Relaxed structures from a DFT study of Al(CH3O)(CH3)2 adsorbed on Al-terminated Al3Ta(110)

They can include metastable forms and reference structures, such as a clean host or a free molecule. Learned potentials proposed many of the starting structures, and made any amorphous part.

A slab (Al67C3H9OTa18), relaxed in rev-vdW-DF2 with the first 48 atoms held:
98
Lattice="10.8783 0 0 -2.7196 12.8247 0 0 0 25" pbc="T T F"
Al 1.36 2.138 6
Al 4.079 2.138 6
Al 6.799 2.138 6
Al 9.518 2.138 6
Al -1.36 6.412 6
Al 1.36 6.412 6
Al 4.079 6.412 6
Al 6.799 6.412 6
Al -1.36 10.687 6
Al 1.36 10.687 6
Al 4.079 10.687 6
Al 6.799 10.687 6
Al 0 0 7.36
Ta 2.72 0 7.36
Al 5.439 0 7.36
Ta 8.159 0 7.36
Ta 0 4.275 7.36
Al 2.72 4.275 7.36
Ta 5.439 4.275 7.36
Al 8.159 4.275 7.36
Al 0 8.55 7.36
Ta 2.72 8.55 7.36
Al 5.439 8.55 7.36
Ta 8.159 8.55 7.36
Al 1.36 2.138 8.72
Al 4.079 2.138 8.72
Al 6.799 2.138 8.72
Al 9.518 2.138 8.72
Al -1.36 6.412 8.72
Al 1.36 6.412 8.72
Al 4.079 6.412 8.72
Al 6.799 6.412 8.72
Al -1.36 10.687 8.72
Al 1.36 10.687 8.72
Al 4.079 10.687 8.72
Al 6.799 10.687 8.72
Ta 0 0 10.079
Al 2.72 0 10.079
Ta 5.439 0 10.079
Al 8.159 0 10.079
Al 0 4.275 10.079
Ta 2.72 4.275 10.079
Al 5.439 4.275 10.079
Ta 8.159 4.275 10.079
Ta 0 8.55 10.079
Al 2.72 8.55 10.079
Ta 5.439 8.55 10.079
Al 8.159 8.55 10.079
Al 4.073 2.132 11.39
Al 6.794 2.132 11.408
Al 9.52 2.139 11.386
Al -1.359 6.412 11.38
Al 1.359 6.411 11.444
Al 4.075 6.415 11.398
Al 6.798 6.415 11.411
Al -1.358 10.695 11.42
Al 1.361 10.683 11.42
Al 4.081 10.682 11.414
Al 6.802 10.691 11.412
Al 1.357 2.141 11.455
Ta 2.729 0.021 12.799
Ta -0.027 4.281 12.788
Ta 5.429 4.271 12.777
Ta 2.726 8.529 12.806
Ta 8.165 8.554 12.79
Ta 5.441 12.818 12.788
Al 2.706 4.269 12.958
Al 8.128 4.27 12.96
Al 0.01 8.53 13.042
Al 5.449 8.557 12.995
Al 2.728 12.806 12.997
Al 0.014 0.031 13.056
Al 4.114 2.122 13.997
Al 6.795 2.137 14.047
Al 9.478 2.134 13.985
Al 4.116 6.422 14.014
Al 6.796 6.411 14.049
Al 9.48 6.401 13.973
Al 6.806 10.691 14.049
Al -1.35 10.697 14.059
Al 1.357 10.691 14.061
Al 4.073 10.673 14.054
Al 1.379 2.169 14.239
Al 1.399 6.395 14.181
Al 0.143 4.185 15.566
O 1.212 5.686 15.93
C 1.588 2.574 16.356
H 1.615 1.486 16.543
H 2.612 2.955 16.494
H 8.7 4.613 16.661
C 9.617 4.079 16.963
C 1.924 6.043 17.125
H 2.113 7.126 17.127
H 0.992 2.938 17.216
H 9.323 3.039 17.183
H 2.888 5.51 17.17
H -0.927 4.523 17.918
H 1.318 5.779 18.004

A slab (Al67C3H9OTa18), relaxed in rev-vdW-DF2 with the first 48 atoms held:
98
Lattice="10.8783 0 0 -2.7196 12.8247 0 0 0 25" pbc="T T F"
Al 1.36 2.138 6
Al 4.079 2.138 6
Al 6.799 2.138 6
Al 9.518 2.138 6
Al -1.36 6.412 6
Al 1.36 6.412 6
Al 4.079 6.412 6
Al 6.799 6.412 6
Al -1.36 10.687 6
Al 1.36 10.687 6
Al 4.079 10.687 6
Al 6.799 10.687 6
Al 0 0 7.36
Ta 2.72 0 7.36
Al 5.439 0 7.36
Ta 8.159 0 7.36
Ta 0 4.275 7.36
Al 2.72 4.275 7.36
Ta 5.439 4.275 7.36
Al 8.159 4.275 7.36
Al 0 8.55 7.36
Ta 2.72 8.55 7.36
Al 5.439 8.55 7.36
Ta 8.159 8.55 7.36
Al 1.36 2.138 8.72
Al 4.079 2.138 8.72
Al 6.799 2.138 8.72
Al 9.518 2.138 8.72
Al -1.36 6.412 8.72
Al 1.36 6.412 8.72
Al 4.079 6.412 8.72
Al 6.799 6.412 8.72
Al -1.36 10.687 8.72
Al 1.36 10.687 8.72
Al 4.079 10.687 8.72
Al 6.799 10.687 8.72
Ta 0 0 10.079
Al 2.72 0 10.079
Ta 5.439 0 10.079
Al 8.159 0 10.079
Al 0 4.275 10.079
Ta 2.72 4.275 10.079
Al 5.439 4.275 10.079
Ta 8.159 4.275 10.079
Ta 0 8.55 10.079
Al 2.72 8.55 10.079
Ta 5.439 8.55 10.079
Al 8.159 8.55 10.079
Al 1.361 2.131 11.384
Al 4.083 2.144 11.438
Al 6.796 2.143 11.422
Al 9.515 2.134 11.39
Al -1.36 6.416 11.415
Al 1.361 6.415 11.417
Al 4.077 6.409 11.401
Al 6.8 6.409 11.403
Al -1.36 10.681 11.411
Al 1.361 10.69 11.414
Al 4.077 10.691 11.418
Al 6.8 10.682 11.412
Ta 2.712 0.008 12.777
Ta 8.167 0.012 12.787
Ta 0.002 4.276 12.776
Ta 5.437 4.26 12.836
Ta 8.158 8.549 12.79
Ta 2.72 8.555 12.794
Al 5.439 0.052 13.035
Al 2.71 4.253 12.984
Al 8.169 4.261 12.973
Al 0 8.552 13.012
Al 5.44 8.56 13.022
Al 8.16 12.798 12.974
Al 1.327 2.114 13.988
Al 9.571 2.118 13.998
Al 4.065 6.421 14.018
Al 6.812 6.413 14.02
Al -1.355 10.695 14.048
Al 6.898 2.119 14.125
Al -1.356 6.409 14.056
Al 1.355 6.41 14.055
Al 1.36 10.702 14.051
Al 4.081 10.702 14.055
Al 6.797 10.694 14.053
Al 4.004 2.118 14.181
Al 5.348 3.863 15.646
O 6.774 2.674 15.907
H 3.637 1.21 16.33
C 3.855 2.293 16.334
H 2.913 2.809 16.584
H 8.247 1.611 16.906
C 7.244 2.023 17.095
H 4.524 2.411 17.205
C 5.194 5.094 17.182
H 4.231 5.632 17.173
H 5.986 5.862 17.156
H 6.571 1.198 17.38
H 7.299 2.756 17.913
H 5.265 4.579 18.156

A slab (Al67C3H9OTa18), relaxed in rev-vdW-DF2 with the first 48 atoms held:
98
Lattice="10.8783 0 0 -2.7196 12.8247 0 0 0 25" pbc="T T F"
Al 1.36 2.138 6
Al 4.079 2.138 6
Al 6.799 2.138 6
Al 9.518 2.138 6
Al -1.36 6.412 6
Al 1.36 6.412 6
Al 4.079 6.412 6
Al 6.799 6.412 6
Al -1.36 10.687 6
Al 1.36 10.687 6
Al 4.079 10.687 6
Al 6.799 10.687 6
Al 0 0 7.36
Ta 2.72 0 7.36
Al 5.439 0 7.36
Ta 8.159 0 7.36
Ta 0 4.275 7.36
Al 2.72 4.275 7.36
Ta 5.439 4.275 7.36
Al 8.159 4.275 7.36
Al 0 8.55 7.36
Ta 2.72 8.55 7.36
Al 5.439 8.55 7.36
Ta 8.159 8.55 7.36
Al 1.36 2.138 8.72
Al 4.079 2.138 8.72
Al 6.799 2.138 8.72
Al 9.518 2.138 8.72
Al -1.36 6.412 8.72
Al 1.36 6.412 8.72
Al 4.079 6.412 8.72
Al 6.799 6.412 8.72
Al -1.36 10.687 8.72
Al 1.36 10.687 8.72
Al 4.079 10.687 8.72
Al 6.799 10.687 8.72
Ta 0 0 10.079
Al 2.72 0 10.079
Ta 5.439 0 10.079
Al 8.159 0 10.079
Al 0 4.275 10.079
Ta 2.72 4.275 10.079
Al 5.439 4.275 10.079
Ta 8.159 4.275 10.079
Ta 0 8.55 10.079
Al 2.72 8.55 10.079
Ta 5.439 8.55 10.079
Al 8.159 8.55 10.079
Al 1.357 2.143 11.422
Al 4.076 2.134 11.39
Al 6.8 2.131 11.384
Al 9.522 2.144 11.438
Al 1.361 6.409 11.403
Al 4.079 6.416 11.415
Al 6.8 6.415 11.417
Al 9.516 6.409 11.401
Al -1.363 10.691 11.418
Al 1.361 10.682 11.412
Al 4.079 10.681 11.411
Al 6.8 10.69 11.414
Ta 2.727 0.012 12.787
Ta 8.151 0.008 12.777
Ta -0.003 4.259 12.836
Ta 5.441 4.276 12.776
Ta 2.719 8.549 12.79
Ta 8.159 8.555 12.794
Al 0 0.052 13.035
Al 2.73 4.261 12.973
Al 8.148 4.253 12.983
Al 0 8.56 13.022
Al 5.439 8.552 13.012
Al 2.721 12.798 12.975
Al 4.131 2.118 13.998
Al 6.765 2.114 13.988
Al 1.373 6.413 14.02
Al 9.504 6.421 14.018
Al 4.084 10.695 14.048
Al 1.458 2.119 14.125
Al 4.083 6.409 14.056
Al 6.794 6.41 14.055
Al -1.358 10.702 14.055
Al 1.358 10.694 14.053
Al 6.799 10.702 14.05
Al 9.442 2.118 14.181
Al -0.092 3.862 15.646
O 1.333 2.673 15.908
H 9.075 1.212 16.33
C 9.291 2.295 16.334
H 8.348 2.81 16.582
H 2.806 1.607 16.902
C 1.807 2.026 17.095
H 9.958 2.414 17.207
C -0.244 5.094 17.182
H 9.672 5.635 17.172
H 0.549 5.86 17.156
H 1.132 1.207 17.391
H 1.873 2.763 17.909
H -0.176 4.579 18.156

A slab (Al67C3H9OTa18), relaxed in rev-vdW-DF2 with the first 48 atoms held:
98
Lattice="10.8783 0 0 -2.7196 12.8247 0 0 0 25" pbc="T T F"
Al 1.36 2.138 6
Al 4.079 2.138 6
Al 6.799 2.138 6
Al 9.518 2.138 6
Al -1.36 6.412 6
Al 1.36 6.412 6
Al 4.079 6.412 6
Al 6.799 6.412 6
Al -1.36 10.687 6
Al 1.36 10.687 6
Al 4.079 10.687 6
Al 6.799 10.687 6
Al 0 0 7.36
Ta 2.72 0 7.36
Al 5.439 0 7.36
Ta 8.159 0 7.36
Ta 0 4.275 7.36
Al 2.72 4.275 7.36
Ta 5.439 4.275 7.36
Al 8.159 4.275 7.36
Al 0 8.55 7.36
Ta 2.72 8.55 7.36
Al 5.439 8.55 7.36
Ta 8.159 8.55 7.36
Al 1.36 2.138 8.72
Al 4.079 2.138 8.72
Al 6.799 2.138 8.72
Al 9.518 2.138 8.72
Al -1.36 6.412 8.72
Al 1.36 6.412 8.72
Al 4.079 6.412 8.72
Al 6.799 6.412 8.72
Al -1.36 10.687 8.72
Al 1.36 10.687 8.72
Al 4.079 10.687 8.72
Al 6.799 10.687 8.72
Ta 0 0 10.079
Al 2.72 0 10.079
Ta 5.439 0 10.079
Al 8.159 0 10.079
Al 0 4.275 10.079
Ta 2.72 4.275 10.079
Al 5.439 4.275 10.079
Ta 8.159 4.275 10.079
Ta 0 8.55 10.079
Al 2.72 8.55 10.079
Ta 5.439 8.55 10.079
Al 8.159 8.55 10.079
Al 1.354 2.14 11.398
Al 4.077 2.141 11.411
Al 6.8 2.137 11.38
Al 9.518 2.134 11.441
Al -1.359 6.408 11.419
Al 1.362 6.407 11.413
Al 4.082 6.416 11.412
Al 6.801 6.42 11.42
Al -1.366 10.681 11.392
Al 1.355 10.683 11.408
Al 4.08 10.689 11.38
Al 6.796 10.691 11.463
Ta 8.128 0.005 12.799
Ta 0.007 4.256 12.803
Ta 5.444 4.28 12.79
Ta 2.721 8.545 12.787
Ta 8.169 8.566 12.792
Ta -0.011 12.823 12.777
Al 2.729 4.284 12.995
Al 8.168 4.259 13.038
Al 0.007 8.533 12.997
Al 5.453 8.58 13.05
Al 2.684 12.823 12.959
Al 8.142 12.811 12.977
Al 1.397 2.149 14.011
Al 4.074 2.139 14.05
Al 6.759 2.131 13.972
Al 4.085 6.417 14.049
Al -1.331 10.673 14
Al 1.349 10.686 14.046
Al 4.032 10.684 13.971
Al 1.354 6.399 14.053
Al 6.809 6.424 14.059
Al 9.515 6.417 14.059
Al 9.564 2.134 14.169
Al 6.816 10.69 14.27
Al 5.568 12.777 15.552
O 9.381 1.436 15.918
C 6.849 10.925 16.381
H 7.679 10.202 16.461
H 6.007 10.492 16.943
H 6.299 0.678 17.026
H 3.683 11.735 17.023
H 7.227 11.796 16.951
C 10.041 1.841 17.128
H 10.224 2.925 17.098
C 4.287 12.657 17.053
H 0.128 1.318 17.229
H 9.402 1.603 17.991
H 4.792 12.678 18.034

A slab (Al67C3H9OTa18), relaxed in rev-vdW-DF2 with the first 48 atoms held:
98
Lattice="10.8783 0 0 -2.7196 12.8247 0 0 0 25" pbc="T T F"
Al 1.36 2.138 6
Al 4.079 2.138 6
Al 6.799 2.138 6
Al 9.518 2.138 6
Al -1.36 6.412 6
Al 1.36 6.412 6
Al 4.079 6.412 6
Al 6.799 6.412 6
Al -1.36 10.687 6
Al 1.36 10.687 6
Al 4.079 10.687 6
Al 6.799 10.687 6
Al 0 0 7.36
Ta 2.72 0 7.36
Al 5.439 0 7.36
Ta 8.159 0 7.36
Ta 0 4.275 7.36
Al 2.72 4.275 7.36
Ta 5.439 4.275 7.36
Al 8.159 4.275 7.36
Al 0 8.55 7.36
Ta 2.72 8.55 7.36
Al 5.439 8.55 7.36
Ta 8.159 8.55 7.36
Al 1.36 2.138 8.72
Al 4.079 2.138 8.72
Al 6.799 2.138 8.72
Al 9.518 2.138 8.72
Al -1.36 6.412 8.72
Al 1.36 6.412 8.72
Al 4.079 6.412 8.72
Al 6.799 6.412 8.72
Al -1.36 10.687 8.72
Al 1.36 10.687 8.72
Al 4.079 10.687 8.72
Al 6.799 10.687 8.72
Ta 0 0 10.079
Al 2.72 0 10.079
Ta 5.439 0 10.079
Al 8.159 0 10.079
Al 0 4.275 10.079
Ta 2.72 4.275 10.079
Al 5.439 4.275 10.079
Ta 8.159 4.275 10.079
Ta 0 8.55 10.079
Al 2.72 8.55 10.079
Ta 5.439 8.55 10.079
Al 8.159 8.55 10.079
Al 1.355 2.14 11.399
Al 4.078 2.14 11.411
Al 6.8 2.137 11.38
Al 9.518 2.136 11.444
Al -1.359 6.408 11.42
Al 1.362 6.407 11.414
Al 4.082 6.416 11.412
Al 6.801 6.42 11.42
Al -1.366 10.682 11.39
Al 1.355 10.682 11.408
Al 4.081 10.689 11.386
Al 6.796 10.691 11.455
Ta 8.131 0.006 12.788
Ta 0.006 4.254 12.806
Ta 5.445 4.279 12.79
Ta 2.721 8.544 12.788
Ta 8.168 8.571 12.799
Ta -0.01 12.822 12.777
Al 2.729 4.282 12.995
Al 8.168 4.255 13.042
Al 0.009 8.531 12.997
Al 2.689 12.82 12.96
Al 8.145 12.819 12.958
Al 5.453 8.582 13.056
Al 1.396 2.147 14.014
Al 4.076 2.136 14.049
Al 6.76 2.126 13.973
Al 4.086 6.416 14.049
Al -1.326 10.672 13.997
Al 1.356 10.687 14.047
Al 4.039 10.684 13.984
Al 1.354 6.398 14.054
Al 6.808 6.422 14.059
Al 9.515 6.416 14.061
Al 9.557 2.121 14.18
Al 6.817 10.72 14.24
Al 5.581 12.737 15.566
O 9.366 1.416 15.929
C 7.027 11.128 16.356
H 7.053 10.039 16.545
H 8.052 11.508 16.493
H 5.979 0.34 16.662
C 4.176 12.629 16.962
C 10.065 1.783 17.13
H -0.59 2.86 17.105
H 0.132 1.222 17.209
H 6.433 11.494 17.216
H 3.88 11.588 17.179
H 7.23 0.244 17.919
H 9.434 1.562 18.003
